Relaxed structures from a DFT study of the I2 stacking fault on (0001) in a random wurtzite Ga0.5Al0.5N alloy

They can include metastable forms and reference structures, such as a clean host or a free molecule. Learned potentials proposed many of the starting structures, and made any amorphous part.

The alloy (36 Al, 36 Ga and 72 N atoms), relaxed in r2SCAN:
144
Lattice="9.4313 -5.4452 0 0 10.8904 0 1.5719 -0.9075 15.2963" pbc="T T T"
Al 7.855 -4.53 0.308
Ga 6.303 -1.823 0.302
Al 9.446 -1.813 0.304
Al 1.561 0.905 0.316
Ga 4.7 0.905 0.312
Ga 7.868 0.901 0.315
Al 3.122 3.633 0.307
Al 6.275 3.636 0.315
Ga 9.435 3.634 0.315
Ga 1.588 6.343 0.304
Ga 4.72 6.365 0.305
Al 3.143 9.071 0.301
N 7.813 -4.51 2.203
N 9.441 -1.759 2.205
N 1.56 0.852 2.209
N 6.272 3.591 2.205
N 3.09 3.655 2.199
N 3.115 9.045 2.203
N 6.338 -1.827 2.253
N 4.742 0.919 2.258
N 7.833 0.887 2.268
N 9.462 3.632 2.255
N 1.621 6.33 2.259
N 4.721 6.416 2.259
Ga 9.426 -3.617 2.845
Al 6.29 1.816 2.845
Ga 7.849 4.54 2.842
Ga 4.697 4.552 2.841
Al 1.583 9.963 2.842
Al 6.291 -3.612 2.857
Ga 4.717 -0.927 2.854
Al 7.879 -0.908 2.855
Ga 3.124 1.818 2.851
Ga 9.444 1.796 2.881
Al 1.565 4.54 2.863
Al 3.147 7.268 2.865
N 6.283 1.821 4.739
N 1.574 9.917 4.742
N 6.297 -3.569 4.76
N 9.436 -3.588 4.808
N 4.716 -0.954 4.804
N 7.919 -0.927 4.76
N 3.086 1.834 4.8
N 9.478 1.772 4.833
N 1.571 4.535 4.78
N 7.855 4.541 4.787
N 4.663 4.578 4.791
N 3.148 7.257 4.781
Ga 9.451 -5.445 5.411
Al 7.866 -2.711 5.396
Ga 3.132 -0.012 5.409
Ga 6.309 -0.011 5.397
Al 9.448 -0.022 5.424
Al 1.559 2.745 5.427
Ga 4.699 2.737 5.406
Ga 7.874 2.709 5.426
Al 3.114 5.457 5.407
Ga 6.274 5.475 5.401
Al 1.587 8.145 5.413
Al 4.713 8.149 5.397
N 7.906 -2.7 7.291
N 9.434 -0.012 7.34
N 1.566 2.73 7.341
N 3.086 5.426 7.314
N 6.288 5.456 7.342
N 1.536 8.13 7.315
N 4.714 8.163 7.288
N 3.105 0.019 7.36
N 6.329 0.031 7.35
N 7.898 2.702 7.385
N 4.672 2.761 7.353
N 9.479 5.415 7.373
Ga 7.878 -4.527 7.972
Ga 6.3 -1.82 7.961
Al 9.436 -1.813 7.955
Al 1.568 0.928 7.96
Ga 4.715 0.922 7.97
Al 7.885 0.9 7.963
Al 3.118 3.644 7.965
Ga 6.29 3.63 7.984
Al 9.451 3.618 7.966
Al 1.558 6.343 7.959
Ga 4.687 6.344 7.978
Ga 3.128 9.062 7.967
N 9.386 -1.843 9.85
N 1.572 0.917 9.843
N 7.865 0.9 9.849
N 6.282 -1.866 9.914
N 4.719 0.959 9.914
N 9.483 3.604 9.859
N 3.171 3.669 9.865
N 6.253 3.668 9.934
N 1.618 6.362 9.862
N 4.71 6.352 9.936
N 7.818 6.373 9.925
N 3.157 9.024 9.921
Al 7.854 -2.725 10.526
Ga 3.141 -0.006 10.508
Ga 6.287 -0.01 10.52
Ga 9.447 -0.008 10.504
Ga 1.575 2.736 10.507
Ga 7.862 2.729 10.499
Al 4.704 2.751 10.51
Ga 9.43 5.442 10.507
Al 3.15 5.451 10.513
Al 6.276 5.461 10.526
Al 1.584 8.148 10.504
Al 4.722 8.151 10.52
N 9.397 -5.423 12.45
N 4.76 -2.747 12.414
N 7.871 -2.714 12.435
N 3.126 -0.003 12.444
N 7.851 2.719 12.436
N 4.668 2.752 12.403
N 3.151 5.447 12.425
N 6.287 5.495 12.426
N 1.571 8.117 12.403
N 6.285 -0.047 12.467
N 9.476 -0.029 12.455
N 1.572 2.77 12.458
Al 7.85 -4.521 13.041
Al 1.589 6.336 13.04
Al 4.714 6.356 13.032
Al 6.295 -1.841 13.053
Al 9.431 -1.82 13.053
Ga 1.559 0.926 13.091
Ga 4.708 0.921 13.072
Ga 7.872 0.892 13.069
Al 3.136 3.65 13.051
Ga 6.269 3.648 13.063
Ga 9.437 3.627 13.073
Ga 3.157 9.052 13.058
N 7.898 -4.561 14.933
N 9.475 -1.837 14.945
N 3.145 3.591 14.948
N 1.581 6.354 14.934
N 4.718 6.393 14.931
N 3.18 -1.792 15.006
N 6.26 -1.841 14.955
N 4.666 0.931 15.022
N 7.859 0.944 15.005
N 6.271 3.592 15.02
N 9.395 3.652 15.025
N 1.569 0.905 15.05

The alloy (36 Al, 36 Ga and 72 N atoms), relaxed in r2SCAN:
144
Lattice="9.4313 -5.4452 0 0 10.8904 0 -1.5719 -0.9075 15.2959" pbc="T T T"
Al 7.851 -4.536 0.309
Al 3.147 -1.813 0.3
Ga 6.303 -1.826 0.305
Al 1.561 0.907 0.316
Ga 4.705 0.905 0.313
Ga 7.869 0.899 0.319
Al 0.009 3.632 0.302
Al 3.122 3.633 0.306
Al 6.278 3.629 0.316
Ga 1.586 6.349 0.3
Ga 4.721 6.363 0.306
Ga 0.005 9.08 0.316
N 7.804 -4.526 2.203
N 3.123 -1.83 2.202
N 1.561 0.862 2.21
N 6.277 3.576 2.207
N -0.001 3.685 2.204
N 3.089 3.659 2.198
N 6.339 -1.837 2.257
N 4.751 0.919 2.258
N 7.839 0.881 2.271
N 1.619 6.344 2.255
N 4.718 6.41 2.261
N 0.037 9.082 2.256
Al 1.588 -0.916 2.841
Ga -0.018 1.826 2.833
Ga 3.132 1.821 2.843
Ga 4.704 4.542 2.836
Al 1.556 4.551 2.837
Al 6.289 -3.624 2.865
Ga 4.728 -0.923 2.865
Al 7.871 -0.912 2.87
Al 6.299 1.804 2.865
Ga 7.848 4.527 2.851
Ga 0.011 7.248 2.889
Al 3.15 7.282 2.85
N 1.578 -0.95 4.743
N 1.515 4.578 4.736
N 6.291 -3.59 4.77
N 4.769 -0.927 4.819
N 7.863 -0.911 4.785
N -0.059 1.833 4.786
N 3.133 1.821 4.789
N 6.335 1.776 4.769
N 4.709 4.539 4.782
N 7.852 4.473 4.8
N 3.151 7.327 4.755
N 0.006 7.253 4.851
Al 4.725 -2.721 5.401
Al 7.841 -2.705 5.419
Ga -0.001 -0.012 5.4
Ga 3.153 -0.016 5.411
Al 6.311 -0.01 5.419
Ga 1.544 2.748 5.404
Ga 4.74 2.709 5.42
Al 7.862 2.692 5.424
Al -0.022 5.445 5.417
Ga 3.122 5.473 5.384
Ga 6.295 5.454 5.42
Al 1.575 8.165 5.397
N 4.765 -2.706 7.294
N 7.853 -2.718 7.335
N 6.295 -0.007 7.337
N 7.819 2.682 7.324
N -0.053 5.42 7.32
N 3.142 5.455 7.329
N 1.575 8.172 7.288
N -0.033 0.02 7.354
N 3.182 0.03 7.36
N 4.759 2.702 7.381
N 1.524 2.765 7.351
N 6.331 5.418 7.378
Al 7.857 -4.519 7.957
Ga 3.16 -1.82 7.967
Al 6.294 -1.811 7.95
Ga 1.571 0.925 7.972
Al 4.743 0.901 7.962
Al 7.849 0.896 7.963
Al -0.028 3.641 7.969
Ga 3.146 3.631 7.977
Al 6.306 3.619 7.97
Ga 1.545 6.347 7.974
Ga 4.73 6.361 7.975
Ga -0.015 9.064 7.965
N 7.859 -4.529 9.841
N 6.243 -1.843 9.847
N 4.721 0.9 9.847
N 3.139 -1.866 9.918
N 7.906 0.916 9.864
N 1.574 0.96 9.916
N 6.338 3.605 9.861
N 0.026 3.668 9.868
N 3.108 3.668 9.929
N 1.567 6.352 9.934
N 4.671 6.372 9.926
N 0.013 9.025 9.92
Al 4.711 -2.726 10.525
Ga 7.862 -2.71 10.508
Ga -0.003 -0.006 10.508
Ga 3.143 -0.009 10.519
Ga 6.303 -0.008 10.503
Ga 4.716 2.729 10.499
Al 7.871 2.703 10.503
Al 1.559 2.751 10.511
Ga 6.285 5.443 10.507
Al 0.007 5.45 10.513
Al 3.13 5.46 10.526
Al 1.578 8.151 10.52
N 4.728 -2.715 12.433
N -0.017 -0.003 12.445
N 4.707 2.718 12.434
N 7.859 2.672 12.402
N 1.524 2.753 12.404
N 0.009 5.448 12.426
N 3.143 5.494 12.426
N 6.253 5.466 12.45
N 1.617 8.144 12.414
N 7.859 -2.676 12.459
N 3.142 -0.047 12.465
N 6.332 -0.03 12.454
Al 7.876 0.891 13.038
Al 1.571 6.357 13.033
Al 4.706 6.369 13.041
Ga 7.846 -4.52 13.092
Al 3.153 -1.841 13.052
Al 6.286 -1.82 13.053
Ga 1.566 0.921 13.072
Ga 4.73 0.891 13.068
Al -0.008 3.65 13.052
Ga 3.126 3.648 13.064
Ga 6.293 3.626 13.072
Ga 0.013 9.052 13.058
N 6.328 -1.838 14.944
N 7.867 0.911 14.932
N 4.753 6.328 14.932
N 1.576 6.396 14.932
N 0.037 -1.79 15.006
N 3.12 -1.84 14.953
N 1.525 0.931 15.023
N 4.718 0.941 15.003
N -0.001 3.593 14.951
N 3.129 3.59 15.021
N 6.251 3.649 15.023
N 7.853 -4.541 15.052

The alloy (36 Al, 36 Ga and 72 N atoms), relaxed in r2SCAN:
144
Lattice="9.4313 -5.4452 0 0 10.8904 0 0 1.8151 15.2963" pbc="T T T"
Ga 6.301 -1.824 0.305
Al 1.565 0.904 0.314
Ga 4.707 0.909 0.31
Ga 7.87 0.901 0.314
Al 0.009 3.628 0.304
Al 3.122 3.631 0.309
Al 6.281 3.633 0.318
Ga 1.583 6.346 0.299
Ga 4.717 6.362 0.302
Al 7.854 6.353 0.306
Ga 0.008 9.081 0.321
Al 3.144 9.078 0.302
N 9.428 -1.771 2.207
N 1.569 0.854 2.205
N 6.283 3.587 2.211
N 3.089 3.653 2.204
N 7.807 6.364 2.199
N 3.119 9.06 2.206
N 6.332 -1.833 2.26
N 4.758 0.928 2.251
N 7.839 0.884 2.264
N 1.61 6.334 2.252
N 4.709 6.41 2.255
N 0.042 9.082 2.263
Ga 9.421 -3.633 2.832
Ga 3.136 1.815 2.848
Al 1.553 4.542 2.842
Ga 4.702 4.546 2.837
Al 3.137 7.277 2.842
Al 6.284 7.264 2.844
Ga 4.722 -0.912 2.86
Al 7.871 -0.909 2.859
Al 6.305 1.814 2.861
Ga 7.856 4.532 2.864
Ga 0.009 7.247 2.892
Al 1.59 9.975 2.862
N 1.51 4.555 4.741
N 3.09 7.307 4.739
N 6.284 7.26 4.737
N 9.425 -3.694 4.785
N 7.866 -0.868 4.767
N 4.724 -0.848 4.815
N 3.142 1.776 4.8
N 6.346 1.802 4.764
N 4.705 4.542 4.784
N 7.902 4.499 4.82
N 1.582 9.979 4.779
N 0.003 7.259 4.853
Ga 7.863 -2.718 5.408
Al 3.137 -0.01 5.405
Al 6.306 0.013 5.396
Al 9.419 0.007 5.425
Ga 1.56 2.722 5.405
Ga 4.735 2.707 5.408
Al 7.871 2.709 5.435
Ga 6.304 5.441 5.423
Ga 3.109 5.468 5.391
Al 1.557 8.182 5.416
Ga 4.703 8.183 5.393
Al 0.015 10.86 5.412
N 3.141 -0.001 7.294
N 6.34 0.021 7.291
N 9.426 -0.001 7.339
N 7.861 2.714 7.348
N 9.396 5.404 7.315
N 3.093 5.485 7.341
N 1.523 8.149 7.32
N 4.717 8.171 7.335
N 7.901 -2.753 7.369
N 1.533 2.745 7.357
N 4.757 2.751 7.359
N 6.326 5.426 7.382
Ga 6.303 -1.806 7.971
Al 9.425 -1.798 7.96
Ga 1.555 0.897 7.966
Ga 4.732 0.901 7.964
Al 7.868 0.91 7.955
Ga 3.142 3.647 7.968
Al 6.313 3.625 7.966
Al 9.421 3.619 7.961
Ga 4.715 6.349 7.98
Al 7.879 6.339 7.964
Al 1.544 6.365 7.965
Ga 3.121 9.067 7.979
N 9.429 -1.806 9.843
N 7.816 0.88 9.85
N 6.244 -1.795 9.924
N 1.585 0.858 9.921
N 4.712 0.857 9.916
N 6.293 3.625 9.851
N 3.146 3.684 9.913
N 7.911 6.328 9.857
N 1.598 6.391 9.865
N 4.679 6.391 9.932
N 0.047 9.085 9.863
N 3.14 9.075 9.937
Ga 7.856 -2.726 10.507
Al 3.15 -0.016 10.52
Al 6.283 -0.003 10.526
Ga 1.569 2.718 10.507
Ga 4.715 2.714 10.519
Ga 7.876 2.715 10.504
Ga 0.003 5.458 10.508
Al 3.131 5.474 10.511
Ga 6.289 5.453 10.498
Al 1.579 8.173 10.513
Al 4.703 8.183 10.527
Al 0.012 10.872 10.502
N 3.188 -0.024 12.414
N 6.3 0.008 12.435
N 1.555 2.72 12.444
N 6.279 5.442 12.434
N 3.096 5.475 12.404
N 1.58 8.169 12.427
N 4.715 8.217 12.428
N -0.001 10.84 12.4
N 7.825 -2.702 12.45
N 4.713 2.676 12.465
N 7.905 2.693 12.454
N 0 5.491 12.459
Al 6.278 -1.799 13.043
Al 0.016 9.06 13.038
Al 3.142 9.079 13.033
Ga 9.419 -1.798 13.092
Ga 1.585 0.884 13.057
Al 4.724 0.882 13.053
Al 7.858 0.902 13.053
Ga 3.137 3.644 13.072
Ga 6.302 3.615 13.066
Ga 7.866 6.348 13.073
Al 1.564 6.371 13.053
Ga 4.698 6.369 13.065
N 6.325 -1.839 14.935
N 7.901 0.884 14.946
N 0.008 9.081 14.931
N 3.145 9.12 14.932
N 1.609 0.932 15.003
N 4.69 0.883 14.954
N 3.097 3.654 15.021
N 6.291 3.668 15.001
N 1.571 6.312 14.953
N 4.701 6.311 15.022
N 7.825 6.371 15.023
N 9.427 -1.821 15.051

The alloy (36 Al, 36 Ga and 72 N atoms), relaxed in r2SCAN:
144
Lattice="9.4313 -5.4452 0 0 10.8904 0 -1.5719 0.9075 15.2944" pbc="T T T"
Al 7.854 -4.532 0.309
Ga 6.302 -1.823 0.302
Al 1.561 0.905 0.317
Ga 4.706 0.903 0.312
Ga 7.868 0.899 0.313
Al 0.009 3.633 0.305
Al 3.122 3.632 0.309
Al 6.28 3.632 0.317
Ga 1.584 6.345 0.302
Ga 4.719 6.363 0.307
Ga 0.005 9.08 0.315
Al 3.143 9.074 0.303
N 1.562 0.856 2.211
N 6.285 3.583 2.207
N -0.001 3.69 2.207
N 3.091 3.656 2.202
N 7.81 6.377 2.202
N 3.113 9.049 2.207
N 6.334 -1.83 2.254
N 4.754 0.914 2.256
N 7.835 0.883 2.263
N 1.611 6.334 2.256
N 4.715 6.41 2.262
N 0.034 9.081 2.255
Ga -0.009 1.832 2.837
Ga 3.137 1.815 2.841
Ga 4.708 4.542 2.839
Al 6.287 -3.617 2.854
Ga 4.717 -0.928 2.864
Al 7.867 -0.906 2.865
Al 6.3 1.809 2.858
Al 1.56 4.544 2.852
Ga 7.854 4.542 2.854
Ga 0.005 7.247 2.884
Al 3.138 7.267 2.857
Al 1.582 9.969 2.851
N 6.289 -3.578 4.745
N 4.71 -0.963 4.815
N 7.858 -0.898 4.773
N 3.148 1.808 4.779
N 6.338 1.789 4.752
N 0.002 1.872 4.787
N 4.725 4.539 4.778
N 7.903 4.53 4.799
N 1.53 4.562 4.755
N -0.005 7.253 4.837
N 3.095 7.273 4.76
N 1.571 9.933 4.754
Ga 7.855 -4.519 5.412
Al 6.302 -1.802 5.391
Ga 1.561 0.888 5.396
Ga 4.735 0.894 5.409
Al 7.869 0.897 5.41
Ga 3.127 3.64 5.403
Ga 6.305 3.617 5.425
Al -0.012 3.661 5.392
Al 1.563 6.351 5.387
Ga 4.712 6.377 5.397
Al 0.011 9.06 5.395
Al 3.131 9.061 5.381
N 6.329 -1.78 7.298
N 1.562 0.903 7.342
N 7.854 0.909 7.33
N 3.186 3.608 7.349
N -0.043 3.666 7.299
N 1.535 6.318 7.286
N -0.047 9.049 7.292
N 3.136 9.066 7.273
N 7.816 -4.505 7.366
N 4.764 0.928 7.364
N 6.297 3.625 7.388
N 4.76 6.334 7.352
Al 7.856 -2.702 7.933
Al 6.303 0.001 7.95
Al -0.015 5.453 7.945
Ga 4.733 -2.707 7.953
Ga 3.159 -0.005 7.966
Ga 1.555 2.744 7.954
Al 4.734 2.72 7.959
Al 7.858 2.706 7.958
Al 6.3 5.432 7.967
Ga 3.14 5.451 7.967
Ga 1.557 8.154 7.955
Ga -0.024 10.873 7.97
N 7.861 -2.715 9.823
N 6.246 -0.032 9.847
N 4.715 2.718 9.846
N 3.139 -0.052 9.922
N 7.914 2.728 9.865
N 1.568 2.78 9.905
N 6.338 5.417 9.861
N 0.036 5.483 9.852
N 3.105 5.488 9.924
N 1.573 8.166 9.925
N 4.673 8.191 9.914
N 0.011 10.834 9.928
Al 4.712 -0.91 10.529
Ga 7.869 -0.896 10.499
Ga -0.005 1.807 10.504
Ga 3.136 1.807 10.516
Ga 6.303 1.807 10.499
Ga 4.713 4.547 10.498
Al 7.871 4.514 10.513
Al 1.561 4.567 10.514
Al 0.015 7.263 10.515
Al 3.134 7.278 10.528
Ga 6.286 7.259 10.5
Al 1.578 9.963 10.525
N 6.254 -3.607 12.445
N 4.728 -0.9 12.436
N -0.018 1.813 12.442
N 4.705 4.535 12.434
N 7.857 4.486 12.408
N 1.525 4.568 12.405
N 0.01 7.261 12.426
N 3.144 7.31 12.427
N 1.615 9.956 12.417
N 7.861 -0.862 12.452
N 3.138 1.768 12.464
N 6.331 1.786 12.45
Al 4.707 -2.706 13.042
Al 6.288 -0.005 13.047
Al 7.875 2.705 13.037
Al 1.571 8.17 13.036
Ga 7.847 -2.704 13.089
Al 3.151 -0.026 13.051
Ga 1.564 2.735 13.072
Ga 4.728 2.707 13.064
Ga 6.292 5.443 13.071
Al -0.008 5.463 13.051
Ga 3.126 5.463 13.065
Ga 0.013 10.868 13.057
N 6.33 -0.023 14.94
N 7.867 2.725 14.93
N 0 5.406 14.95
N 4.753 8.143 14.933
N 1.574 8.209 14.934
N 7.855 -2.724 15.05
N 0.037 0.025 15.004
N 3.116 -0.027 14.952
N 1.525 2.745 15.024
N 4.717 2.758 15
N 3.129 5.405 15.022
N 6.251 5.467 15.022

The alloy (36 Al, 36 Ga and 72 N atoms), relaxed in r2SCAN:
144
Lattice="9.4313 -5.4452 0 0 10.8904 0 0 -1.8151 15.2945" pbc="T T T"
Al 7.855 -4.532 0.307
Al 3.143 -1.815 0.304
Ga 6.302 -1.823 0.303
Al 1.562 0.906 0.317
Ga 4.706 0.904 0.313
Ga 7.869 0.899 0.315
Al 0.009 3.633 0.303
Al 3.121 3.632 0.308
Al 6.28 3.632 0.318
Ga 1.583 6.345 0.301
Ga 4.718 6.363 0.307
Ga 0.006 9.081 0.316
N 7.811 -4.513 2.201
N 3.112 -1.839 2.207
N 9.43 -1.755 2.204
N 1.563 0.857 2.21
N 6.284 3.583 2.209
N 3.089 3.655 2.202
N 6.335 -1.831 2.255
N 4.753 0.913 2.257
N 7.837 0.882 2.265
N 1.609 6.335 2.255
N 4.713 6.409 2.264
N 0.036 9.084 2.255
Ga 9.423 -3.611 2.835
Ga 3.135 1.815 2.843
Ga 4.705 4.539 2.839
Al 6.287 -3.619 2.854
Al 1.583 -0.917 2.855
Ga 4.718 -0.931 2.864
Al 7.869 -0.908 2.868
Al 6.301 1.807 2.856
Al 1.557 4.545 2.851
Ga 7.855 4.543 2.852
Ga 0.005 7.251 2.886
Al 3.136 7.269 2.855
N 6.29 -3.584 4.747
N 6.339 1.785 4.748
N 4.714 -0.969 4.814
N 1.573 -0.948 4.759
N 7.863 -0.901 4.778
N 3.148 1.806 4.782
N 9.427 1.817 4.839
N 0.003 1.877 4.782
N 4.718 4.533 4.782
N 7.904 4.532 4.795
N 1.523 4.567 4.753
N 3.089 7.279 4.755
Ga 7.86 -4.519 5.41
Al 3.132 -1.827 5.385
Al 6.306 -1.808 5.393
Al 9.423 -1.788 5.406
Ga 1.558 0.897 5.408
Ga 4.738 0.889 5.401
Al 7.874 0.896 5.406
Ga 3.115 3.638 5.406
Ga 6.305 3.614 5.412
Al 1.561 6.354 5.386
Ga 4.703 6.375 5.384
Al 0.013 9.07 5.401
N 3.137 -1.814 7.282
N 6.341 -1.792 7.3
N 9.426 -1.809 7.326
N 4.765 0.883 7.349
N 7.872 0.902 7.322
N 9.394 3.66 7.307
N 1.529 6.322 7.286
N 4.711 6.348 7.327
N 7.891 -4.505 7.364
N 1.525 0.933 7.364
N 3.096 3.599 7.35
N 6.33 3.602 7.363
Al 9.421 -5.446 7.946
Al 7.867 -2.711 7.948
Al 6.32 -0.005 7.938
Al 9.426 -0.01 7.946
Al 7.884 2.703 7.946
Ga 1.556 8.158 7.945
Ga 4.735 -2.706 7.952
Ga 3.138 0.012 7.955
Al 1.541 2.729 7.966
Ga 4.712 2.721 7.977
Ga 3.122 5.44 7.976
Ga 6.298 5.447 7.977
N 9.428 -5.448 9.834
N 7.813 -2.748 9.846
N 6.295 -0.005 9.829
N 7.915 2.691 9.844
N 4.713 -2.765 9.911
N 3.145 0.055 9.905
N 1.599 2.761 9.869
N 4.676 2.763 9.933
N 3.142 5.447 9.941
N 0.053 5.455 9.855
N 6.24 5.463 9.933
N 1.588 8.116 9.908
Al 6.281 -3.631 10.528
Ga 1.571 -0.916 10.504
Ga 4.716 -0.911 10.514
Ga 7.878 -0.912 10.498
Ga 0.001 1.822 10.501
Al 3.13 1.842 10.518
Ga 6.289 1.822 10.491
Al 1.582 4.543 10.52
Ga 7.855 4.528 10.505
Al 4.701 4.553 10.539
Al 0.017 7.24 10.504
Al 3.153 7.247 10.521
N 6.299 -3.622 12.435
N 1.556 -0.912 12.441
N 7.905 -0.936 12.449
N 3.096 1.843 12.408
N 6.28 1.811 12.428
N 1.58 4.539 12.429
N 4.714 4.585 12.435
N 7.825 4.557 12.449
N 0.001 7.209 12.4
N 3.189 7.237 12.414
N 4.714 -0.953 12.462
N -0.001 1.859 12.453
Al 7.859 -2.727 13.047
Al 0.016 5.429 13.038
Al 3.142 5.449 13.036
Al 6.278 5.461 13.042
Ga 9.419 -5.429 13.089
Al 4.724 -2.747 13.052
Ga 3.138 0.011 13.072
Ga 6.302 -0.016 13.065
Al 1.563 2.74 13.05
Ga 4.699 2.737 13.065
Ga 7.866 2.717 13.071
Ga 1.586 8.145 13.057
N 7.901 -2.745 14.94
N 1.571 2.683 14.949
N 0.007 5.45 14.93
N 6.325 5.421 14.934
N 3.145 5.488 14.934
N 9.428 -5.447 15.048
N 1.609 -2.698 15.003
N 4.688 -2.749 14.953
N 3.097 0.022 15.023
N 6.289 0.036 15.001
N 4.701 2.681 15.023
N 7.823 2.744 15.022

The alloy (36 Al, 36 Ga and 72 N atoms), relaxed in r2SCAN:
144
Lattice="9.4313 -5.4452 0 0 10.8904 0 1.5719 0.9075 15.2943" pbc="T T T"
Ga 6.301 -1.824 0.304
Al 9.441 -1.812 0.304
Al 1.562 0.906 0.317
Ga 4.704 0.904 0.313
Ga 7.869 0.899 0.316
Al 3.121 3.633 0.307
Al 6.28 3.632 0.318
Ga 9.437 3.635 0.314
Ga 1.583 6.346 0.3
Ga 4.718 6.363 0.308
Al 7.854 6.357 0.308
Al 3.143 9.074 0.303
N 9.431 -1.754 2.206
N 1.563 0.858 2.21
N 6.285 3.583 2.21
N 3.088 3.658 2.201
N 7.811 6.374 2.202
N 3.111 9.05 2.206
N 6.333 -1.833 2.258
N 4.75 0.914 2.258
N 7.838 0.883 2.267
N 9.469 3.637 2.253
N 1.61 6.337 2.252
N 4.713 6.409 2.264
Ga 9.423 -3.613 2.835
Ga 3.133 1.819 2.844
Ga 4.705 4.54 2.839
Ga 4.714 -0.93 2.863
Al 7.867 -0.908 2.865
Al 6.299 1.806 2.855
Ga 9.44 1.805 2.887
Ga 7.859 4.539 2.853
Al 1.558 4.55 2.852
Al 3.136 7.269 2.857
Al 6.287 7.267 2.855
Al 1.583 9.973 2.854
N 6.334 1.781 4.747
N 6.29 7.296 4.749
N 9.433 -3.57 4.782
N 4.706 -0.967 4.813
N 7.857 -0.904 4.774
N 3.142 1.818 4.784
N 9.432 1.814 4.841
N 4.72 4.534 4.78
N 7.912 4.522 4.797
N 1.525 4.578 4.753
N 3.09 7.279 4.756
N 1.574 9.943 4.758
Al 6.298 -1.813 5.378
Al 9.424 -1.784 5.39
Ga 1.558 0.896 5.407
Ga 4.729 0.892 5.398
Al 7.874 0.895 5.395
Ga 6.307 3.613 5.405
Al 9.453 3.62 5.412
Ga 3.115 3.65 5.413
Al 1.566 6.359 5.408
Ga 4.702 6.373 5.393
Ga 7.864 6.363 5.41
Al 3.128 9.061 5.39
N 6.29 -1.823 7.272
N 9.469 -1.779 7.296
N 4.713 0.91 7.345
N 7.908 0.926 7.302
N 9.447 3.628 7.327
N 4.674 6.327 7.341
N 1.572 6.355 7.328
N 3.094 9.049 7.288
N 1.529 0.933 7.363
N 6.334 3.603 7.351
N 3.097 3.665 7.367
N 7.902 6.329 7.362
Al 9.442 0.005 7.935
Al 1.556 2.734 7.941
Al 7.891 2.714 7.935
Al 1.566 8.155 7.949
Ga 7.877 -2.711 7.957
Ga 3.125 -0.014 7.965
Ga 6.314 0 7.958
Ga 4.707 2.744 7.968
Ga 6.285 5.445 7.975
Al 9.445 5.422 7.961
Al 3.12 5.459 7.969
Ga 4.703 8.17 7.96
N 9.386 -0.031 9.836
N 1.565 2.725 9.83
N 7.864 2.714 9.828
N 7.815 -2.702 9.916
N 3.157 -0.055 9.925
N 6.287 -0.05 9.914
N 4.714 2.78 9.916
N 9.48 5.41 9.855
N 3.174 5.486 9.87
N 6.248 5.485 9.931
N 1.624 8.176 9.857
N 4.717 8.172 9.93
Ga 9.425 -3.639 10.502
Al 4.725 -0.923 10.524
Al 7.856 -0.911 10.527
Ga 3.138 1.808 10.506
Ga 6.286 1.807 10.513
Ga 9.448 1.806 10.494
Ga 1.575 4.547 10.5
Ga 7.857 4.54 10.495
Al 4.703 4.567 10.522
Al 3.157 7.269 10.517
Al 6.276 7.277 10.53
Al 1.584 9.96 10.51
N 9.397 -3.61 12.446
N 4.762 -0.931 12.416
N 7.873 -0.9 12.434
N 3.126 1.813 12.443
N 9.476 1.785 12.447
N 7.85 4.532 12.431
N 4.669 4.568 12.411
N 3.154 7.264 12.427
N 6.288 7.31 12.429
N 1.571 9.932 12.405
N 6.286 1.768 12.462
N 1.572 4.583 12.453
Al 7.851 -2.706 13.042
Al 9.431 -0.005 13.048
Al 1.588 8.151 13.037
Al 4.716 8.172 13.035
Ga 3.157 -0.022 13.056
Al 6.297 -0.025 13.051
Ga 1.558 2.741 13.089
Ga 4.71 2.734 13.072
Ga 7.874 2.705 13.065
Ga 9.436 5.441 13.071
Al 3.135 5.464 13.05
Ga 6.272 5.463 13.066
N 7.896 -2.747 14.934
N 9.472 -0.023 14.941
N 3.142 5.406 14.949
N 1.578 8.171 14.929
N 4.718 8.21 14.933
N 3.181 0.025 15.003
N 6.261 -0.027 14.953
N 1.567 2.721 15.049
N 4.669 2.745 15.023
N 7.861 2.758 15.002
N 6.273 5.404 15.023
N 9.395 5.466 15.021
